Relaxed crystal structures

Hf2Ti3Co8Sn3 (Pm-3m), relaxed in r2SCAN:
{"group": "Pm-3m", "cell": {"a": 6.132}, "sites": [["Hf", "1a", 0, 0, 0], ["Hf", "1b", 0.5, 0.5, 0.5], ["Ti", "3c", 0, 0.5, 0.5], ["Sn", "3d", 0.5, 0, 0], ["Co", "8g", 0.2567, 0.2567, 0.2567]]}

Hf2Ti3Fe8Sb3 (Pm-3m), relaxed in r2SCAN:
{"group": "Pm-3m", "cell": {"a": 6.133}, "sites": [["Hf", "1a", 0, 0, 0], ["Hf", "1b", 0.5, 0.5, 0.5], ["Ti", "3c", 0, 0.5, 0.5], ["Sb", "3d", 0.5, 0, 0], ["Fe", "8g", 0.2539, 0.2539, 0.2539]]}

Hf2Ti3Co8In3 (Pm-3m), relaxed in r2SCAN:
{"group": "Pm-3m", "cell": {"a": 6.136}, "sites": [["Hf", "1a", 0, 0, 0], ["Hf", "1b", 0.5, 0.5, 0.5], ["Ti", "3c", 0, 0.5, 0.5], ["In", "3d", 0.5, 0, 0], ["Co", "8g", 0.2584, 0.2584, 0.2584]]}

Hf2Ti3Fe6Co2Sn3 (R-3m), relaxed in r2SCAN:
{"group": "R-3m", "cell": {"a": 8.687, "c": 10.712}, "sites": [["Hf", "3a", 0, 0, 0], ["Hf", "3b", 0, 0, 0.5], ["Ti", "9e", 0.5, 0, 0], ["Sn", "9d", 0.5, 0, 0.5], ["Co", "6c", 0, 0, 0.256], ["Fe", "18h", 0.1705, 0.8295, 0.0846]]}

Hf3Ti4Fe16In (P-43m), relaxed in r2SCAN:
{"group": "P-43m", "cell": {"a": 6.932}, "sites": [["In", "1a", 0, 0, 0], ["Hf", "3c", 0, 0.5, 0.5], ["Ti", "4e", 0.2466, 0.2466, 0.2466], ["Fe", "4e", 0.6252, 0.6252, 0.6252], ["Fe", "12i", 0.1251, 0.1251, 0.6242]]}

Hf3Ti4Fe16Sb (P-43m), relaxed in r2SCAN:
{"group": "P-43m", "cell": {"a": 6.93}, "sites": [["Sb", "1a", 0, 0, 0], ["Hf", "3c", 0, 0.5, 0.5], ["Ti", "4e", 0.2472, 0.2472, 0.2472], ["Fe", "4e", 0.6249, 0.6249, 0.6249], ["Fe", "12i", 0.1254, 0.1254, 0.6234]]}

Hf3Ti4Fe16Cu (P-43m), relaxed in r2SCAN:
{"group": "P-43m", "cell": {"a": 6.881}, "sites": [["Cu", "1a", 0, 0, 0], ["Hf", "3c", 0, 0.5, 0.5], ["Ti", "4e", 0.2388, 0.2388, 0.2388], ["Fe", "4e", 0.6257, 0.6257, 0.6257], ["Fe", "12i", 0.1236, 0.1236, 0.6274]]}

HfTi2Co4Sn2Sb (Imm2), relaxed in PBEsol:
{"group": "Imm2", "cell": {"a": 4.217, "b": 12.481, "c": 6.009}, "sites": [["Hf", "2a", 0, 0, 0], ["Ti", "4d", 0, 0.3297, -0.0188], ["Sb", "2a", 0, 0, 0.4762], ["Sn", "4d", 0, 0.327, 0.4905], ["Co", "2b", 0, 0.5, 0.752], ["Co", "4d", 0, 0.1601, 0.7323], ["Co", "2b", 0, 0.5, 0.2284]]}

HfTiFe3Ga (R3m), relaxed in r2SCAN:
{"group": "R3m", "cell": {"a": 4.905, "c": 12.265}, "sites": [["Hf", "3a", 0, 0, 0], ["Ti", "3a", 0, 0, 0.2442], ["Ga", "3a", 0, 0, 0.6224], ["Fe", "9b", 0.1666, 0.8334, 0.4562]]}
